Relaxed structures from a DFT study of the step Cl* + H* → HCl(g) (at two bonded surface atoms (Ge-Cl and Ge-H)) on otherwise H-covered Si(110)

They can include metastable forms, forms that only their symmetry keeps from distorting, and reference structures, such as a clean host or a free molecule. Many lattices were held, and may come from another functional. Learned potentials proposed many of the starting structures, and made any amorphous part.

A slab (1 Cl, 2 Ge, 23 H and 58 Si atoms), relaxed in r2SCAN+rVV10 with the first 24 atoms held:
84
Lattice="11.5311 0 0 0 10.8716 0 0 0 21" pbc="T T F"
H 0 0.499 4.75
H 3.844 0.499 4.75
H 7.687 0.499 4.75
H 1.922 3.578 4.75
H 5.766 3.578 4.75
H 9.609 3.578 4.75
H 0 5.934 4.75
H 3.844 5.934 4.75
H 7.687 5.934 4.75
H 1.922 9.014 4.75
H 5.766 9.014 4.75
H 9.609 9.014 4.75
Si 0 1.359 5.967
Si 3.844 1.359 5.967
Si 7.687 1.359 5.967
Si 1.922 2.718 5.967
Si 5.766 2.718 5.967
Si 9.609 2.718 5.967
Si 0 6.795 5.967
Si 3.844 6.795 5.967
Si 7.687 6.795 5.967
Si 1.922 8.154 5.967
Si 5.766 8.154 5.967
Si 9.609 8.154 5.967
Si 0.001 0.001 7.877
Si 3.844 0.001 7.88
Si 7.686 0 7.879
Si 1.924 4.076 7.879
Si 5.765 4.078 7.879
Si 9.607 4.076 7.877
Si -0.001 5.428 7.873
Si 3.844 5.435 7.88
Si 7.687 5.434 7.879
Si 1.922 9.514 7.876
Si 5.765 9.513 7.88
Si 9.61 9.516 7.875
Si 0 1.367 9.79
Si 3.843 1.36 9.8
Si 7.686 1.362 9.797
Si 1.923 2.72 9.8
Si 5.765 2.721 9.801
Si 9.608 2.72 9.796
Si 3.842 6.794 9.798
Si 7.69 6.796 9.795
Si 11.528 6.785 9.786
Si 1.915 8.144 9.783
Si 5.766 8.149 9.795
Si 9.614 8.149 9.784
Si 0.001 0.011 11.704
Si 1.918 4.08 11.719
Si 5.767 4.113 11.704
Si 9.606 4.076 11.717
Si 3.833 5.449 11.73
Si 11.527 5.439 11.713
Si 7.697 5.452 11.726
Si 1.906 9.504 11.692
Si 5.767 9.498 11.718
Si 9.622 9.512 11.694
Si 3.834 10.838 11.691
Si 7.693 10.853 11.699
Si 7.751 1.31 13.629
Si 11.522 1.367 13.623
Ge 5.789 2.64 13.591
Si 1.88 2.735 13.641
Si 9.613 2.712 13.63
Si 3.83 6.821 13.638
Si 7.704 6.823 13.635
Si 11.529 6.813 13.617
Si 5.767 8.142 13.637
Si 1.913 8.16 13.611
Si 9.618 8.166 13.609
Ge 3.774 1.314 13.657
H 7.729 0.448 14.847
H 11.526 0.492 14.833
H 9.601 3.573 14.849
H 11.526 5.944 14.832
H 1.9 9.045 14.815
H 5.767 9.032 14.838
H 9.63 9.048 14.815
H 3.8 0.423 14.911
H 1.885 3.601 14.856
H 3.786 5.961 14.853
H 7.756 5.965 14.851
Cl 5.805 3.837 15.444

A slab (1 Cl, 2 Ge, 23 H and 58 Si atoms), relaxed in rev-vdW-DF2 with the first 24 atoms held:
84
Lattice="11.5311 0 0 0 10.8716 0 0 0 21" pbc="T T F"
H 0 0.499 4.75
H 3.844 0.499 4.75
H 7.687 0.499 4.75
H 1.922 3.578 4.75
H 5.766 3.578 4.75
H 9.609 3.578 4.75
H 0 5.934 4.75
H 3.844 5.934 4.75
H 7.687 5.934 4.75
H 1.922 9.014 4.75
H 5.766 9.014 4.75
H 9.609 9.014 4.75
Si 0 1.359 5.967
Si 3.844 1.359 5.967
Si 7.687 1.359 5.967
Si 1.922 2.718 5.967
Si 5.766 2.718 5.967
Si 9.609 2.718 5.967
Si 0 6.795 5.967
Si 3.844 6.795 5.967
Si 7.687 6.795 5.967
Si 1.922 8.154 5.967
Si 5.766 8.154 5.967
Si 9.609 8.154 5.967
Si 0.001 0.004 7.89
Si 3.845 0.004 7.893
Si 7.686 0.004 7.893
Si 1.924 4.073 7.892
Si 5.765 4.075 7.893
Si 9.606 4.073 7.89
Si -0.001 5.43 7.886
Si 3.844 5.438 7.893
Si 7.687 5.438 7.892
Si 1.922 9.511 7.889
Si 5.765 9.51 7.893
Si 9.61 9.514 7.888
Si 0 1.366 9.815
Si 3.844 1.358 9.826
Si 7.686 1.361 9.823
Si 1.924 2.723 9.825
Si 5.765 2.724 9.828
Si 9.607 2.723 9.822
Si 3.842 6.791 9.824
Si 7.691 6.793 9.82
Si 11.528 6.783 9.811
Si 1.914 8.145 9.808
Si 5.767 8.15 9.82
Si 9.614 8.152 9.808
Si 0.001 0.016 11.74
Si 5.768 4.114 11.744
Si 1.905 9.5 11.73
Si 9.623 9.509 11.73
Si 3.836 10.839 11.728
Si 7.693 10.856 11.736
Si 1.919 4.077 11.756
Si 9.606 4.073 11.755
Si 11.527 5.442 11.751
Si 3.833 5.454 11.769
Si 7.699 5.459 11.764
Si 5.767 9.493 11.756
Ge 3.775 1.305 13.719
Si 7.758 1.301 13.687
Si 11.523 1.363 13.677
Ge 5.794 2.644 13.653
Si 1.879 2.741 13.697
Si 9.616 2.718 13.684
Si 3.829 6.817 13.695
Si 7.706 6.82 13.691
Si 11.528 6.809 13.672
Si 5.767 8.146 13.695
Si 1.912 8.165 13.666
Si 9.619 8.173 13.664
H 7.738 0.419 14.906
H 11.525 0.468 14.889
H 1.881 3.627 14.913
H 9.604 3.598 14.906
H 3.783 5.937 14.911
H 7.76 5.942 14.908
H 11.524 5.92 14.889
H 1.896 9.07 14.872
H 5.767 9.056 14.896
H 9.633 9.075 14.871
H 3.798 0.394 14.976
Cl 5.815 3.855 15.519

A slab (1 Cl, 2 Ge, 23 H and 58 Si atoms), relaxed in PBEsol with the first 24 atoms held:
84
Lattice="11.5311 0 0 0 10.8716 0 0 0 21" pbc="T T F"
H 0 0.499 4.75
H 3.844 0.499 4.75
H 7.687 0.499 4.75
H 1.922 3.578 4.75
H 5.766 3.578 4.75
H 9.609 3.578 4.75
H 0 5.934 4.75
H 3.844 5.934 4.75
H 7.687 5.934 4.75
H 1.922 9.014 4.75
H 5.766 9.014 4.75
H 9.609 9.014 4.75
Si 0 1.359 5.967
Si 3.844 1.359 5.967
Si 7.687 1.359 5.967
Si 1.922 2.718 5.967
Si 5.766 2.718 5.967
Si 9.609 2.718 5.967
Si 0 6.795 5.967
Si 3.844 6.795 5.967
Si 7.687 6.795 5.967
Si 1.922 8.154 5.967
Si 5.766 8.154 5.967
Si 9.609 8.154 5.967
Si 0.001 0.001 7.878
Si 3.844 0.002 7.881
Si 7.686 0.001 7.88
Si 1.924 4.076 7.88
Si 5.765 4.077 7.881
Si 9.607 4.076 7.878
Si -0.001 5.428 7.874
Si 3.844 5.436 7.88
Si 7.687 5.435 7.88
Si 1.922 9.514 7.877
Si 5.765 9.513 7.881
Si 9.61 9.516 7.876
Si 0 1.366 9.791
Si 3.844 1.36 9.801
Si 7.686 1.362 9.799
Si 1.923 2.72 9.801
Si 5.765 2.721 9.804
Si 9.608 2.72 9.798
Si 3.842 6.794 9.799
Si 7.69 6.796 9.796
Si 11.528 6.786 9.788
Si 1.915 8.144 9.785
Si 5.767 8.15 9.796
Si 9.614 8.15 9.785
Si 0.002 0.01 11.706
Si 1.919 4.08 11.72
Si 5.767 4.114 11.708
Si 9.607 4.076 11.718
Si 11.528 5.44 11.716
Si 3.833 5.45 11.731
Si 7.699 5.454 11.727
Si 1.908 9.503 11.697
Si 5.768 9.499 11.72
Si 9.622 9.511 11.698
Si 3.837 10.84 11.695
Si 7.693 10.855 11.702
Si 7.753 1.312 13.633
Si 11.524 1.365 13.625
Ge 5.792 2.648 13.601
Si 1.882 2.733 13.642
Si 9.617 2.713 13.632
Si 3.832 6.818 13.641
Si 7.702 6.821 13.639
Si 11.529 6.813 13.621
Si 5.766 8.143 13.638
Si 1.915 8.159 13.616
Si 9.617 8.165 13.615
Ge 3.78 1.314 13.663
H 11.526 0.481 14.846
H 11.526 5.932 14.845
H 5.766 9.042 14.849
H 1.901 9.054 14.83
H 9.629 9.058 14.83
H 3.802 0.415 14.92
H 7.733 0.439 14.86
H 1.884 3.609 14.868
H 9.605 3.583 14.861
H 3.8 5.942 14.864
H 7.74 5.946 14.862
Cl 5.809 3.852 15.448

A slab (2 Ge, 22 H and 58 Si atoms), relaxed in r2SCAN+rVV10 with the first 24 atoms held:
82
Lattice="11.5311 0 0 0 10.8716 0 0 0 20" pbc="T T F"
H 0 0.499 4.75
H 3.844 0.499 4.75
H 7.687 0.499 4.75
H 1.922 3.578 4.75
H 5.766 3.578 4.75
H 9.609 3.578 4.75
H 0 5.934 4.75
H 3.844 5.934 4.75
H 7.687 5.934 4.75
H 1.922 9.014 4.75
H 5.766 9.014 4.75
H 9.609 9.014 4.75
Si 0 1.359 5.967
Si 3.844 1.359 5.967
Si 7.687 1.359 5.967
Si 1.922 2.718 5.967
Si 5.766 2.718 5.967
Si 9.609 2.718 5.967
Si 0 6.795 5.967
Si 3.844 6.795 5.967
Si 7.687 6.795 5.967
Si 1.922 8.154 5.967
Si 5.766 8.154 5.967
Si 9.609 8.154 5.967
Si 3.841 0.002 7.887
Si 1.925 4.071 7.88
Si 5.766 4.086 7.871
Si 9.614 4.08 7.878
Si 0.01 5.436 7.88
Si 3.839 5.436 7.878
Si 7.69 5.434 7.877
Si 1.92 9.516 7.879
Si 5.761 9.514 7.879
Si 9.608 9.511 7.878
Si 7.685 10.867 7.872
Si 11.529 10.869 7.877
Si 3.842 1.349 9.823
Si 0.003 1.353 9.795
Si 7.688 1.357 9.786
Si 1.924 2.714 9.799
Si 5.758 2.707 9.777
Si 9.612 2.712 9.789
Si 0.01 6.795 9.801
Si 3.831 6.802 9.79
Si 7.678 6.791 9.795
Si 9.612 8.136 9.785
Si 1.926 8.179 9.811
Si 5.757 8.151 9.794
Si 0.005 0.004 11.721
Si 1.908 4.051 11.727
Si 5.732 4.108 11.692
Si 9.599 4.07 11.704
Si 3.804 5.444 11.706
Si 7.684 5.426 11.714
Si 11.529 5.424 11.714
Si 1.952 9.547 11.742
Si 5.762 9.506 11.714
Si 9.638 9.487 11.699
Si 7.707 10.821 11.667
Si 3.893 0.058 11.795
Ge 5.551 2.343 13.286
Si 7.675 1.314 13.577
Si 11.497 1.384 13.619
Si 1.92 2.675 13.626
Si 9.563 2.702 13.607
Si 0.005 6.797 13.617
Si 3.841 6.804 13.619
Si 7.686 6.796 13.618
Si 5.768 8.139 13.622
Si 9.612 8.132 13.617
Si 1.921 8.15 13.633
Ge 3.686 1.058 14.098
H 7.625 0.443 14.788
H 11.485 0.501 14.827
H 1.831 3.585 14.811
H 9.528 3.561 14.828
H 0.01 5.931 14.835
H 3.852 5.911 14.819
H 7.682 5.913 14.825
H 5.776 9.003 14.839
H 9.605 9.013 14.824
H 1.905 8.995 14.864

A slab (2 Ge, 22 H and 58 Si atoms), relaxed in rev-vdW-DF2 with the first 24 atoms held:
82
Lattice="11.5311 0 0 0 10.8716 0 0 0 20" pbc="T T F"
H 0 0.499 4.75
H 3.844 0.499 4.75
H 7.687 0.499 4.75
H 1.922 3.578 4.75
H 5.766 3.578 4.75
H 9.609 3.578 4.75
H 0 5.934 4.75
H 3.844 5.934 4.75
H 7.687 5.934 4.75
H 1.922 9.014 4.75
H 5.766 9.014 4.75
H 9.609 9.014 4.75
Si 0 1.359 5.967
Si 3.844 1.359 5.967
Si 7.687 1.359 5.967
Si 1.922 2.718 5.967
Si 5.766 2.718 5.967
Si 9.609 2.718 5.967
Si 0 6.795 5.967
Si 3.844 6.795 5.967
Si 7.687 6.795 5.967
Si 1.922 8.154 5.967
Si 5.766 8.154 5.967
Si 9.609 8.154 5.967
Si 3.842 0.005 7.902
Si 11.529 0.001 7.892
Si 1.925 4.067 7.894
Si 5.766 4.083 7.882
Si 9.615 4.077 7.893
Si 0.011 5.44 7.896
Si 3.839 5.439 7.891
Si 7.69 5.437 7.891
Si 1.92 9.513 7.893
Si 5.761 9.51 7.893
Si 9.608 9.507 7.893
Si 7.685 10.87 7.886
Si 3.843 1.348 9.85
Si 0.003 1.351 9.823
Si 7.688 1.354 9.813
Si 1.923 2.716 9.826
Si 5.758 2.711 9.799
Si 9.612 2.714 9.816
Si 0.012 6.793 9.831
Si 3.831 6.798 9.817
Si 7.677 6.787 9.823
Si 9.612 8.136 9.812
Si 1.928 8.183 9.839
Si 5.756 8.153 9.82
Si 5.73 4.098 11.73
Si 9.599 4.067 11.743
Si 3.803 5.445 11.743
Si 9.641 9.48 11.739
Si 7.709 10.824 11.707
Si 0.005 0.008 11.762
Si 3.898 0.071 11.841
Si 1.908 4.041 11.771
Si 0 5.427 11.755
Si 7.682 5.427 11.753
Si 1.956 9.548 11.783
Si 5.762 9.504 11.753
Ge 5.535 2.342 13.36
Si 7.674 1.311 13.635
Si 11.496 1.382 13.678
Si 1.928 2.67 13.687
Si 9.562 2.709 13.663
Si 0.006 6.793 13.675
Si 3.842 6.796 13.675
Si 7.685 6.789 13.675
Si 5.768 8.142 13.678
Si 9.612 8.135 13.675
Si 1.924 8.154 13.688
Ge 3.678 1.018 14.201
H 7.639 0.415 14.845
H 11.477 0.476 14.885
H 1.828 3.606 14.869
H 9.526 3.589 14.885
H 0.014 5.908 14.895
H 3.852 5.883 14.876
H 7.681 5.886 14.884
H 1.908 9.017 14.923
H 5.774 9.026 14.898
H 9.604 9.037 14.883

A slab (2 Ge, 22 H and 58 Si atoms), relaxed in PBEsol with the first 24 atoms held:
82
Lattice="11.5311 0 0 0 10.8716 0 0 0 20" pbc="T T F"
H 0 0.499 4.75
H 3.844 0.499 4.75
H 7.687 0.499 4.75
H 1.922 3.578 4.75
H 5.766 3.578 4.75
H 9.609 3.578 4.75
H 0 5.934 4.75
H 3.844 5.934 4.75
H 7.687 5.934 4.75
H 1.922 9.014 4.75
H 5.766 9.014 4.75
H 9.609 9.014 4.75
Si 0 1.359 5.967
Si 3.844 1.359 5.967
Si 7.687 1.359 5.967
Si 1.922 2.718 5.967
Si 5.766 2.718 5.967
Si 9.609 2.718 5.967
Si 0 6.795 5.967
Si 3.844 6.795 5.967
Si 7.687 6.795 5.967
Si 1.922 8.154 5.967
Si 5.766 8.154 5.967
Si 9.609 8.154 5.967
Si 3.841 0.003 7.887
Si 1.925 4.07 7.88
Si 5.767 4.086 7.87
Si 9.615 4.08 7.879
Si 0.011 5.437 7.882
Si 3.839 5.437 7.878
Si 7.691 5.435 7.878
Si 1.92 9.515 7.879
Si 5.761 9.513 7.88
Si 9.607 9.509 7.88
Si 7.685 10.868 7.874
Si 11.528 10.87 7.878
Si 0.003 1.354 9.796
Si 3.842 1.35 9.822
Si 7.688 1.358 9.788
Si 1.923 2.715 9.8
Si 5.758 2.709 9.777
Si 9.613 2.713 9.791
Si 0.012 6.794 9.805
Si 3.83 6.801 9.792
Si 7.677 6.788 9.799
Si 5.756 8.149 9.794
Si 9.612 8.133 9.786
Si 1.926 8.181 9.813
Si 0.007 0.006 11.723
Si 1.907 4.045 11.734
Si 5.727 4.105 11.695
Si 9.599 4.07 11.709
Si -0.001 5.425 11.72
Si 3.8 5.444 11.708
Si 7.682 5.425 11.72
Si 5.762 9.506 11.713
Si 9.642 9.485 11.699
Si 1.958 9.555 11.74
Si 7.708 10.818 11.665
Si 3.9 0.068 11.798
Ge 5.529 2.321 13.269
Si 7.666 1.314 13.573
Si 11.496 1.385 13.623
Si 1.932 2.659 13.626
Si 9.558 2.699 13.61
Si 0.009 6.804 13.621
Si 3.84 6.809 13.621
Si 7.687 6.799 13.622
Si 5.768 8.143 13.624
Si 9.614 8.135 13.619
Si 1.926 8.16 13.632
Ge 3.681 1.021 14.113
H 7.614 0.431 14.795
H 11.482 0.488 14.838
H 1.843 3.578 14.824
H 9.518 3.567 14.843
H 3.845 5.91 14.834
H 7.687 5.911 14.843
H 5.772 9.021 14.85
H 9.606 9.028 14.836
H 0.021 5.931 14.851
H 1.915 9.018 14.873
